Relaxed point defects in BaK3Mn2Li6O8 (C2/c)

Each is one defect in a periodic cell, named by the atoms that it adds and removes. Nearby atoms may have rearranged, and its site needn't be the most stable one. Unless it was free, the lattice is the bulk crystal's, which may come from another functional.

One O vacancy (Ba4K12Li24Mn8O31), relaxed in r2SCAN+U:
79
Lattice="0 9.7467 0 9.7476 0 -0.0615 -14.5551 0 -10.7465" pbc="T T T"
K -7.582 2.699 -10.772
Ba -9.9 5.234 -10.745
K -12.409 7.51 -10.741
O -7.257 0.085 -9.251
O -12.146 4.951 -9.22
O -4.878 7.449 -9.164
O -9.746 2.58 -9.131
O -4.933 2.446 -8.969
O -9.786 7.286 -9.034
O -7.346 4.92 -8.769
Li -8.529 1.308 -8.386
Li -3.685 6.154 -8.417
Li -3.624 3.663 -8.294
Li -8.524 8.539 -8.277
Mn -1.245 3.733 -8.152
Li -1.249 6.137 -8.155
Li -6.11 1.238 -8.12
Mn -6.103 3.685 -8.116
Mn -6.13 8.59 -8.112
Li -1.098 1.374 -8.01
Li -8.597 3.716 -7.96
Li -6.098 6.187 -8.042
Li -8.567 6.175 -7.885
Li -3.77 8.467 -7.899
Mn -1.192 8.533 -7.941
Li -3.752 1.35 -7.841
O -4.823 4.888 -7.424
O -9.645 0.093 -7.309
O -7.292 2.458 -7.302
O -2.493 7.276 -7.24
O -2.468 2.524 -7.117
O -4.919 0.07 -7.042
O -0.11 4.96 -7.026
O -7.366 7.463 -7.026
Ba 2.057 0.236 -5.645
Ba -2.766 5.166 -5.623
K -7.256 4.831 -5.382
K 0.085 7.145 -5.352
K -4.847 2.339 -5.345
K -0.271 2.776 -5.257
K -2.419 9.697 -5.325
K -5.154 7.648 -5.202
O -4.819 4.865 -3.861
O 0.067 9.729 -3.855
O 2.433 2.355 -3.845
O -2.427 7.22 -3.799
O -2.453 2.412 -3.509
O 2.419 7.289 -3.523
O 0.023 4.844 -3.404
O 4.909 9.706 -3.44
Li 3.688 3.613 -2.98
Li -1.163 1.204 -2.86
Li 3.703 6.066 -2.867
Li -1.179 8.465 -2.947
Mn 1.243 1.194 -2.725
Li 3.644 1.162 -2.734
Mn 6.125 1.199 -2.717
Li 1.264 3.584 -2.739
Li -3.65 3.667 -2.738
Li -1.238 6.043 -2.676
Mn -3.641 6.056 -2.712
Mn 1.249 6.072 -2.677
Li -3.602 8.447 -2.673
Li 1.232 8.542 -2.739
Li -1.246 3.617 -2.492
Li 3.636 8.492 -2.517
O 4.896 2.422 -2.008
O 2.519 4.847 -1.987
O -2.339 9.727 -1.962
O 0.023 7.298 -1.938
O -0.01 2.339 -1.665
O 7.256 4.842 -1.67
O 4.874 7.214 -1.712
O 2.392 9.724 -1.628
K 2.759 2.34 -0.166
Ba 9.397 0.248 -0.142
K 0.15 4.595 -0.085
K 7.587 7.033 -0.068
K 5.012 9.443 -0.095
